Computed properties of Sc3GeTe2 (P-3m1)

Sc3GeTe2 was modelled from Y3GeTe2 (P-3m1; itself a constructed crystal) by replacing Y by Sc.

How was it computed?
We optimised the atoms and lattice with plane-wave r2SCAN in our DFT code, keeping the symmetry. For comparison we relaxed it with PBEsol (our DFT code).

Computing times, on virtual CPUs of a shared AMD EPYC server
Method | k-points | One run
r2SCAN (our DFT code) | 9×9×3 | 27 s on 1 CPU
PBEsol (our DFT code) | 9×9×3 | 22 s on 1 CPU
r2SCAN+SOC (our DFT code) | 9×9×3 | 69 s on 1 CPU
rMS-RPBEl (VASP) | 9×9×3 | not given
HSE06 (our DFT code) | 7×7×3 | 58 s on 2 CPUs
HISS+SOC (our DFT code) | 7×7×3 | 2.2 min on 8 CPUs
One run is the wall time to compute the 6-atom cell from scratch, at fixed geometry with those k-points, plus any analysis of its bands, orbitals and charges, which differs between methods.

The plasma energy is the unscreened one, from the bands' slopes on the Fermi surface, which was sampled on a fine grid of its own, and not on the k-mesh. It is not the plasmon's energy, which is shifted by transitions between bands. Among metals that have been measured, Drude fits to optical data mostly come within 10% of such values for simple and noble metals. They are up to about 40% lower for transition metals and their compounds, and lower still for strongly correlated ones. The mean over directions is a root mean square. The resistivity is only the part that phonons cause in a perfect, ordered crystal, by the Boltzmann equation with harmonic phonons and no thermal expansion. In tests, half of 74 compounds measured 1.1 to 2 times r2SCAN's value, or 1.2 to 2.1 times PBEsol's, in part from their defects. A quarter measured more, carbides often several times as much, and a few about a third less than was computed. The mean over directions is the inverse of the mean conductivity, and is near a polycrystal's value.

What does the calculation predict?
Method | Formation energy (eV/atom) | Volume per atom (Å³) | Resistivity from phonons at 300 K (mean over directions), in μΩ cm | Drude plasma energy (mean over directions), in eV
r2SCAN | −1.248 | 24.14 | 31.9 | 3.56
PBEsol | −1.119 | 23.15 | 29.9 | 3.73

It has no band gap in r2SCAN, and the states at the Fermi level are mainly Sc d. It has none in HSE06 or HISS+SOC either.

What is known of its stability?
At 0 K, r2SCAN finds no imaginary vibration in a supercell of 192 atoms.

Where are the atoms?
{"space_group": "P-3m1 (No. 164)", "abc_angstrom": [4.057, 4.057, 10.159], "angles": [90, 90, 120], "sites": [["Ge", "1b", 0, 0, 0.5], ["Sc", "1a", 0, 0, 0], ["Sc", "2d", 0.3333, 0.6667, 0.3628], ["Te", "2d", 0.6667, 0.3333, 0.1728]]}